Relaxed structures: F-43m AlSb(100) on P63mc CdS(10-10)

6 cells of AlSb(100) on 4 of CdS(10-10), with [011] along [1-210]; the film is strained by +3.4% and −4.8% in the plane and +0.7% along its normal. The learned potential PET-MAD placed the film on the substrate, for up to three pairs of terminations. DFT then relaxed up to 6 Å on each side of the interface, with the rest of the substrate held and the rest of the film rigid, and the same atoms of each slab alone.

The interface (48 Al, 48 Cd, 48 S and 48 Sb atoms), relaxed in r2SCAN+rVV10:
192
Lattice="-8.2985 0 0 -4.1492 -13.5215 0 0 0 57.6" pbc="T T F"
S -10.373 -9.503 6.83
S -6.224 -9.503 6.83
S -6.224 -2.742 6.83
S -2.075 -2.742 6.83
Cd -10.37 -7.217 7.582
Cd -6.221 -7.217 7.582
Cd -6.221 -0.456 7.582
Cd -2.071 -0.456 7.582
Cd -8.298 -10.157 8.07
Cd -4.149 -10.157 8.07
Cd -8.298 -3.396 8.07
Cd -4.149 -3.396 8.07
S -8.297 -12.747 8.219
S -4.147 -12.747 8.219
S -8.297 -5.986 8.219
S -4.147 -5.986 8.219
S -8.298 -9.345 10.536
S -4.149 -9.345 10.536
S -8.298 -2.584 10.536
S -4.149 -2.584 10.536
Cd -8.298 -6.808 10.638
Cd -4.149 -6.808 10.638
Cd -8.298 -0.048 10.638
Cd -4.149 -0.048 10.638
S -10.373 -12.679 11.762
S -6.224 -12.679 11.762
Cd -10.373 -10.138 11.762
Cd -6.224 -10.138 11.762
S -6.224 -5.918 11.762
S -2.075 -5.918 11.762
Cd -6.224 -3.378 11.762
Cd -2.075 -3.378 11.762
Cd -10.373 -13.519 14.158
Cd -6.224 -13.519 14.158
S -10.373 -9.299 14.158
S -6.224 -9.299 14.158
Cd -6.224 -6.758 14.158
Cd -2.075 -6.758 14.158
S -6.224 -2.538 14.158
S -2.075 -2.538 14.158
S -8.298 -12.679 15.356
S -4.149 -12.679 15.356
Cd -8.299 -10.138 15.356
Cd -4.149 -10.138 15.356
S -8.298 -5.918 15.356
S -4.149 -5.918 15.356
Cd -8.299 -3.378 15.356
Cd -4.149 -3.378 15.356
Cd -8.299 -13.519 17.751
Cd -4.149 -13.519 17.751
S -8.299 -9.299 17.751
S -4.149 -9.299 17.751
Cd -8.299 -6.758 17.751
Cd -4.149 -6.758 17.751
S -8.298 -2.538 17.751
S -4.149 -2.538 17.751
S -10.373 -12.679 18.949
S -6.224 -12.679 18.949
Cd -10.373 -10.138 18.949
Cd -6.224 -10.138 18.949
S -6.224 -5.918 18.949
S -2.075 -5.918 18.949
Cd -6.224 -3.378 18.949
Cd -2.075 -3.378 18.949
Cd -10.373 -13.519 21.345
Cd -6.224 -13.519 21.345
S -10.373 -9.299 21.345
S -6.224 -9.299 21.345
Cd -6.224 -6.758 21.345
Cd -2.075 -6.758 21.345
S -6.224 -2.538 21.345
S -2.075 -2.538 21.345
S -8.309 -12.727 22.515
S -4.139 -12.727 22.515
Cd -8.325 -10.2 22.484
Cd -4.122 -10.199 22.484
S -8.296 -5.872 22.537
S -4.153 -5.871 22.537
Cd -8.267 -3.307 22.593
Cd -4.18 -3.306 22.594
S -8.452 -9.339 24.86
S -3.998 -9.337 24.859
Cd -8.292 -6.843 24.854
Cd -4.165 -6.841 24.854
Cd -12.407 -13.496 24.966
Cd -8.347 -13.496 24.968
S -8.041 -2.569 25.053
S -4.41 -2.568 25.053
Cd -6.224 -10.313 25.433
Cd -2.077 -3.161 25.469
S -6.227 -12.674 25.936
S -10.377 -12.358 26.032
S -2.079 -5.783 25.973
S -6.229 -6.466 26.288
Cd -10.376 -9.727 26.686
Cd -6.23 -3.823 26.836
Al -6.23 -8.104 27.891
Al -10.38 -13.255 28.132
Al -2.082 -4.976 28.079
Sb -8.486 -8.964 28.821
Sb -3.975 -8.965 28.82
Sb -7.924 -13.501 28.891
Sb -4.538 -13.502 28.891
Sb -8.101 -4.288 28.998
Sb -4.363 -4.288 28.998
Al -8.277 -11.263 30.385
Al -4.188 -11.263 30.385
Al -8.305 -6.677 30.362
Al -4.162 -6.678 30.362
Al -8.32 -2.038 30.525
Al -4.146 -2.038 30.525
Sb -10.382 -11.169 32.008
Sb -6.234 -6.696 32.02
Sb -2.084 -6.653 32.014
Sb -6.232 -11.163 32.054
Sb -6.233 -2.163 32.105
Sb -2.084 -2.179 32.129
Al -10.382 -13.432 33.523
Al -6.233 -13.432 33.523
Al -10.382 -8.924 33.523
Al -6.233 -8.924 33.523
Al -6.233 -4.417 33.523
Al -2.083 -4.417 33.523
Sb -8.308 -13.431 35.154
Sb -4.159 -13.431 35.154
Sb -8.308 -8.924 35.154
Sb -4.159 -8.924 35.154
Sb -8.308 -4.417 35.154
Sb -4.159 -4.417 35.154
Al -8.307 -11.178 36.629
Al -4.158 -11.178 36.629
Al -8.307 -6.671 36.629
Al -4.158 -6.671 36.629
Al -8.307 -2.164 36.629
Al -4.158 -2.164 36.629
Sb -10.383 -11.178 38.26
Sb -6.233 -11.178 38.26
Sb -6.233 -6.671 38.26
Sb -2.084 -6.671 38.26
Sb -6.233 -2.163 38.26
Sb -2.084 -2.163 38.26
Al -10.382 -13.432 39.734
Al -6.233 -13.432 39.734
Al -10.382 -8.924 39.734
Al -6.233 -8.924 39.734
Al -6.233 -4.417 39.734
Al -2.083 -4.417 39.734
Sb -8.308 -13.431 41.365
Sb -4.159 -13.431 41.365
Sb -8.308 -8.924 41.365
Sb -4.159 -8.924 41.365
Sb -8.308 -4.417 41.365
Sb -4.159 -4.417 41.365
Al -8.307 -11.178 42.84
Al -4.158 -11.178 42.84
Al -8.307 -6.671 42.84
Al -4.158 -6.671 42.84
Al -8.307 -2.164 42.84
Al -4.158 -2.164 42.84
Sb -10.383 -11.178 44.471
Sb -6.233 -11.178 44.471
Sb -6.233 -6.671 44.471
Sb -2.084 -6.671 44.471
Sb -6.233 -2.163 44.471
Sb -2.084 -2.163 44.471
Al -10.382 -13.432 45.945
Al -6.233 -13.432 45.945
Al -10.382 -8.924 45.945
Al -6.233 -8.924 45.945
Al -6.233 -4.417 45.945
Al -2.083 -4.417 45.945
Sb -8.277 -13.429 47.573
Sb -4.188 -13.429 47.576
Sb -8.337 -8.921 47.576
Sb -4.128 -8.922 47.573
Sb -8.277 -4.415 47.573
Sb -4.188 -4.414 47.576
Al -8.311 -11.178 49.103
Al -4.16 -11.172 49.105
Al -8.309 -6.665 49.105
Al -4.161 -6.67 49.103
Al -8.311 -2.163 49.103
Al -4.16 -2.158 49.105
Al -6.226 -13.427 49.981
Al -10.376 -8.92 49.981
Al -6.226 -4.413 49.981
Sb -10.386 -11.371 50.771
Sb -6.235 -10.973 50.765
Sb -6.236 -6.864 50.771
Sb -2.086 -6.466 50.765
Sb -2.087 -2.357 50.771
Sb -6.235 -1.959 50.765

The strained slab of F-43m AlSb(100) alone (48 Al and 48 Sb atoms), relaxed in r2SCAN+rVV10:
96
Lattice="-8.2985 0 0 -4.1492 -13.5215 0 0 0 35.84" pbc="T T F"
Sb -7.872 -13.417 6.939
Sb -4.609 -13.416 6.939
Sb -8.758 -8.909 6.939
Sb -3.722 -8.91 6.939
Sb -7.871 -4.402 6.939
Sb -4.609 -4.402 6.939
Al -10.389 -13.417 7.046
Al -6.24 -8.91 7.046
Al -2.091 -4.403 7.046
Al -8.315 -11.163 8.521
Al -4.166 -11.163 8.521
Al -8.315 -6.656 8.521
Al -4.166 -6.656 8.521
Al -8.315 -2.148 8.521
Al -4.166 -2.148 8.521
Sb -10.39 -11.179 10.175
Sb -6.241 -11.147 10.176
Sb -6.24 -6.672 10.176
Sb -2.091 -6.639 10.175
Sb -2.091 -2.165 10.175
Sb -6.241 -2.132 10.175
Al -10.39 -13.416 11.646
Al -6.24 -13.416 11.646
Al -10.39 -8.909 11.646
Al -6.24 -8.909 11.646
Al -6.24 -4.402 11.646
Al -2.091 -4.402 11.646
Sb -8.316 -13.416 13.277
Sb -4.166 -13.416 13.277
Sb -8.316 -8.909 13.277
Sb -4.166 -8.909 13.277
Sb -8.316 -4.402 13.277
Sb -4.166 -4.402 13.277
Al -8.315 -11.163 14.752
Al -4.166 -11.163 14.752
Al -8.315 -6.656 14.752
Al -4.166 -6.656 14.752
Al -8.315 -2.149 14.752
Al -4.166 -2.149 14.752
Sb -10.39 -11.163 16.383
Sb -6.241 -11.163 16.383
Sb -6.241 -6.656 16.383
Sb -2.092 -6.656 16.383
Sb -6.241 -2.148 16.383
Sb -2.092 -2.148 16.383
Al -10.39 -13.416 17.857
Al -6.24 -13.416 17.857
Al -10.39 -8.909 17.857
Al -6.24 -8.909 17.857
Al -6.24 -4.402 17.857
Al -2.091 -4.402 17.857
Sb -8.316 -13.416 19.488
Sb -4.166 -13.416 19.488
Sb -8.316 -8.909 19.488
Sb -4.166 -8.909 19.488
Sb -8.316 -4.402 19.488
Sb -4.166 -4.402 19.488
Al -8.315 -11.163 20.963
Al -4.166 -11.163 20.963
Al -8.315 -6.656 20.963
Al -4.166 -6.656 20.963
Al -8.315 -2.149 20.963
Al -4.166 -2.149 20.963
Sb -10.39 -11.163 22.593
Sb -6.241 -11.163 22.593
Sb -6.241 -6.656 22.593
Sb -2.092 -6.656 22.593
Sb -6.241 -2.148 22.593
Sb -2.092 -2.148 22.593
Al -10.39 -13.416 24.068
Al -6.24 -13.416 24.068
Al -10.39 -8.909 24.068
Al -6.24 -8.909 24.068
Al -6.24 -4.402 24.068
Al -2.091 -4.402 24.068
Sb -8.285 -13.414 25.696
Sb -4.196 -13.414 25.699
Sb -8.345 -8.906 25.699
Sb -4.136 -8.907 25.696
Sb -8.285 -4.4 25.696
Sb -4.196 -4.399 25.699
Al -8.318 -11.163 27.226
Al -4.167 -11.157 27.228
Al -4.169 -6.655 27.226
Al -8.316 -6.65 27.228
Al -8.318 -2.148 27.226
Al -4.167 -2.143 27.228
Al -6.234 -13.412 28.104
Al -10.383 -8.905 28.104
Al -6.234 -4.398 28.104
Sb -10.393 -11.356 28.894
Sb -6.243 -10.959 28.888
Sb -6.244 -6.849 28.894
Sb -2.094 -6.451 28.888
Sb -2.095 -2.342 28.894
Sb -6.243 -1.944 28.888

The interface (48 Al, 48 Cd, 48 S and 48 Sb atoms), relaxed in r2SCAN+rVV10:
192
Lattice="-8.2985 0 0 -4.1492 -13.5215 0 0 0 60.48" pbc="T T F"
S -10.373 -9.503 7.417
S -6.224 -9.503 7.417
S -6.224 -2.742 7.417
S -2.075 -2.742 7.417
Cd -10.37 -7.217 8.168
Cd -6.221 -7.217 8.168
Cd -6.221 -0.456 8.168
Cd -2.071 -0.456 8.168
Cd -8.298 -10.157 8.657
Cd -4.149 -10.157 8.657
Cd -8.298 -3.396 8.657
Cd -4.149 -3.396 8.657
S -8.297 -12.747 8.805
S -4.147 -12.747 8.805
S -8.297 -5.986 8.805
S -4.147 -5.986 8.805
S -8.298 -9.345 11.122
S -4.149 -9.345 11.122
S -8.298 -2.584 11.122
S -4.149 -2.584 11.122
Cd -8.298 -6.808 11.225
Cd -4.149 -6.808 11.225
Cd -8.298 -0.048 11.225
Cd -4.149 -0.048 11.225
S -10.373 -12.679 12.349
S -6.224 -12.679 12.349
Cd -10.373 -10.138 12.349
Cd -6.224 -10.138 12.349
S -6.224 -5.918 12.349
S -2.075 -5.918 12.349
Cd -6.224 -3.378 12.349
Cd -2.075 -3.378 12.349
Cd -10.373 -13.519 14.744
Cd -6.224 -13.519 14.744
S -10.373 -9.299 14.744
S -6.224 -9.299 14.744
Cd -6.224 -6.758 14.744
Cd -2.075 -6.758 14.744
S -6.224 -2.538 14.744
S -2.075 -2.538 14.744
S -8.298 -12.679 15.942
S -4.149 -12.679 15.942
Cd -8.299 -10.138 15.942
Cd -4.149 -10.138 15.942
S -8.298 -5.918 15.942
S -4.149 -5.918 15.942
Cd -8.299 -3.378 15.942
Cd -4.149 -3.378 15.942
Cd -8.299 -13.519 18.338
Cd -4.149 -13.519 18.338
S -8.299 -9.299 18.338
S -4.149 -9.299 18.338
Cd -8.299 -6.758 18.338
Cd -4.149 -6.758 18.338
S -8.298 -2.538 18.338
S -4.149 -2.538 18.338
S -10.373 -12.679 19.535
S -6.224 -12.679 19.535
Cd -10.373 -10.138 19.535
Cd -6.224 -10.138 19.535
S -6.224 -5.918 19.535
S -2.075 -5.918 19.535
Cd -6.224 -3.378 19.535
Cd -2.075 -3.378 19.535
Cd -10.373 -13.519 21.931
Cd -6.224 -13.519 21.931
S -10.373 -9.299 21.931
S -6.224 -9.299 21.931
Cd -6.224 -6.758 21.931
Cd -2.075 -6.758 21.931
S -6.224 -2.538 21.931
S -2.075 -2.538 21.931
Cd -4.168 -3.517 22.897
Cd -8.294 -10.19 23
Cd -4.172 -10.176 23.08
Cd -8.307 -3.444 23.077
S -8.313 -12.704 23.232
S -4.154 -5.988 23.219
S -4.159 -12.725 23.312
S -8.305 -5.987 23.257
S -3.897 -2.49 25.113
S -7.996 -9.272 25.303
S -4.096 -9.044 25.324
S -8.11 -2.694 25.452
Cd -0.091 -0.189 25.723
Cd -4.07 -0.023 25.668
Cd -8.185 -6.722 25.755
Cd -4.201 -6.538 25.762
Cd -10.145 -10.265 26.021
Cd -1.921 -3.414 26.473
Cd -5.837 -10.158 26.783
Cd -5.713 -2.9 26.855
S -6.214 -5.379 27.011
S -6.267 -12.749 27.174
S -2.075 -6.138 27.181
S -6.23 -0.411 27.199
Sb -11.413 -10.809 28.372
Sb -7.105 -8.309 28.467
Sb -3.369 -2.749 28.703
Al -9.429 -9.318 29.096
Al -2.353 -0.431 29.234
Al -6.48 -5.821 29.283
Al -2.38 -5.077 29.259
Al -10.629 -13.207 29.355
Al -6.678 -9.424 30.769
Sb -8.559 -5.049 30.852
Sb -0.271 -0.49 30.888
Sb -4.466 -5.321 30.966
Sb -4.46 -0.362 30.954
Sb -4.201 -9.675 31.282
Sb -9.126 -9.545 31.665
Al -4.56 -2.838 32.444
Al -8.677 -2.777 32.473
Al -4.553 -11.915 32.616
Al -4.566 -7.417 32.631
Al -8.7 -7.093 32.628
Al -8.726 -11.935 32.705
Sb -10.784 -11.833 34.224
Sb -6.635 -11.833 34.224
Sb -6.635 -7.325 34.224
Sb -2.485 -7.325 34.224
Sb -6.635 -2.818 34.224
Sb -2.485 -2.818 34.224
Al -10.783 -9.579 35.698
Al -6.634 -9.579 35.698
Al -6.634 -5.072 35.698
Al -2.485 -5.072 35.698
Al -6.634 -0.565 35.698
Al -2.485 -0.565 35.698
Sb -8.709 -9.579 37.329
Sb -4.56 -9.579 37.329
Sb -8.709 -5.072 37.329
Sb -4.56 -5.072 37.329
Sb -4.56 -0.565 37.329
Sb -0.411 -0.565 37.329
Al -8.709 -11.833 38.804
Al -4.559 -11.833 38.804
Al -8.709 -7.325 38.804
Al -4.559 -7.325 38.804
Al -8.709 -2.818 38.804
Al -4.559 -2.818 38.804
Sb -10.784 -11.833 40.434
Sb -6.635 -11.833 40.434
Sb -6.635 -7.325 40.434
Sb -2.485 -7.325 40.434
Sb -6.635 -2.818 40.434
Sb -2.485 -2.818 40.434
Al -10.783 -9.579 41.909
Al -6.634 -9.579 41.909
Al -6.634 -5.072 41.909
Al -2.485 -5.072 41.909
Al -6.634 -0.565 41.909
Al -2.485 -0.565 41.909
Sb -8.709 -9.579 43.54
Sb -4.56 -9.579 43.54
Sb -8.709 -5.072 43.54
Sb -4.56 -5.072 43.54
Sb -4.56 -0.565 43.54
Sb -0.411 -0.565 43.54
Al -8.709 -11.833 45.015
Al -4.559 -11.833 45.015
Al -8.709 -7.325 45.015
Al -4.559 -7.325 45.015
Al -8.709 -2.818 45.015
Al -4.559 -2.818 45.015
Sb -10.784 -11.833 46.645
Sb -6.635 -11.833 46.645
Sb -6.635 -7.325 46.645
Sb -2.485 -7.325 46.645
Sb -6.635 -2.818 46.645
Sb -2.485 -2.818 46.645
Al -10.784 -9.596 48.117
Al -6.635 -9.562 48.108
Al -6.635 -5.089 48.117
Al -2.486 -5.055 48.108
Al -2.486 -0.582 48.117
Al -6.635 -0.548 48.108
Sb -8.705 -9.564 49.756
Sb -4.565 -9.566 49.755
Sb -8.714 -5.059 49.755
Sb -4.556 -5.057 49.756
Sb -4.565 -0.552 49.755
Sb -0.407 -0.55 49.756
Al -8.156 -11.822 51.117
Al -5.132 -11.82 51.113
Al -9.281 -7.312 51.113
Al -4.006 -7.314 51.117
Al -8.156 -2.807 51.117
Al -5.132 -2.805 51.113
Sb -6.64 -11.917 53.162
Sb -2.491 -7.41 53.162
Sb -6.64 -2.903 53.162

The strained slab of F-43m AlSb(100) alone (48 Al and 48 Sb atoms), relaxed in r2SCAN+rVV10:
96
Lattice="-8.2985 0 0 -4.1492 -13.5215 0 0 0 40.32" pbc="T T F"
Sb -10.955 -11.811 7.399
Sb -6.808 -7.322 7.399
Sb -2.341 -2.804 7.393
Al -10.765 -13.384 9.368
Al -10.752 -10.244 9.371
Al -6.605 -8.887 9.373
Al -6.615 -5.747 9.367
Al -2.44 -4.374 9.371
Al -2.437 -1.234 9.37
Sb -4.531 -5.056 10.843
Sb -4.529 -0.552 10.842
Sb -8.672 -9.594 10.861
Sb -4.522 -9.536 10.859
Sb -8.677 -5.061 10.868
Sb -0.378 -0.548 10.87
Al -4.56 -2.803 12.349
Al -8.666 -11.835 12.36
Al -4.557 -11.804 12.351
Al -8.706 -7.324 12.352
Al -4.516 -7.296 12.36
Al -8.668 -2.805 12.36
Sb -10.761 -11.82 13.981
Sb -6.612 -11.82 13.981
Sb -6.612 -7.313 13.981
Sb -2.462 -7.313 13.981
Sb -6.612 -2.806 13.981
Sb -2.462 -2.806 13.981
Al -10.76 -9.567 15.456
Al -6.611 -9.567 15.456
Al -6.611 -5.06 15.456
Al -2.462 -5.06 15.456
Al -6.611 -0.552 15.456
Al -2.462 -0.552 15.456
Sb -8.686 -9.567 17.087
Sb -4.537 -9.567 17.087
Sb -8.686 -5.06 17.087
Sb -4.537 -5.06 17.087
Sb -4.537 -0.552 17.087
Sb -0.388 -0.552 17.087
Al -8.686 -11.82 18.561
Al -4.537 -11.82 18.561
Al -8.686 -7.313 18.561
Al -4.537 -7.313 18.561
Al -8.686 -2.806 18.561
Al -4.537 -2.806 18.561
Sb -10.761 -11.82 20.192
Sb -6.612 -11.82 20.192
Sb -6.612 -7.313 20.192
Sb -2.462 -7.313 20.192
Sb -6.612 -2.806 20.192
Sb -2.462 -2.806 20.192
Al -10.76 -9.567 21.667
Al -6.611 -9.567 21.667
Al -6.611 -5.06 21.667
Al -2.462 -5.06 21.667
Al -6.611 -0.552 21.667
Al -2.462 -0.552 21.667
Sb -8.686 -9.567 23.297
Sb -4.537 -9.567 23.297
Sb -8.686 -5.06 23.297
Sb -4.537 -5.06 23.297
Sb -4.537 -0.552 23.297
Sb -0.388 -0.552 23.297
Al -8.686 -11.82 24.772
Al -4.537 -11.82 24.772
Al -8.686 -7.313 24.772
Al -4.537 -7.313 24.772
Al -8.686 -2.806 24.772
Al -4.537 -2.806 24.772
Sb -10.761 -11.82 26.403
Sb -6.612 -11.82 26.403
Sb -6.612 -7.313 26.403
Sb -2.462 -7.313 26.403
Sb -6.612 -2.806 26.403
Sb -2.462 -2.806 26.403
Al -10.761 -9.584 27.874
Al -6.612 -9.55 27.865
Al -6.612 -5.077 27.874
Al -2.463 -5.043 27.865
Al -2.463 -0.57 27.874
Al -6.612 -0.536 27.865
Sb -8.682 -9.552 29.514
Sb -4.542 -9.554 29.513
Sb -8.692 -5.047 29.513
Sb -4.533 -5.045 29.514
Sb -4.542 -0.54 29.513
Sb -0.384 -0.538 29.514
Al -8.133 -11.809 30.875
Al -5.109 -11.808 30.87
Al -9.259 -7.3 30.87
Al -3.983 -7.302 30.875
Al -8.133 -2.795 30.875
Al -5.109 -2.793 30.87
Sb -6.617 -11.905 32.92
Sb -2.468 -7.398 32.92
Sb -6.617 -2.891 32.92
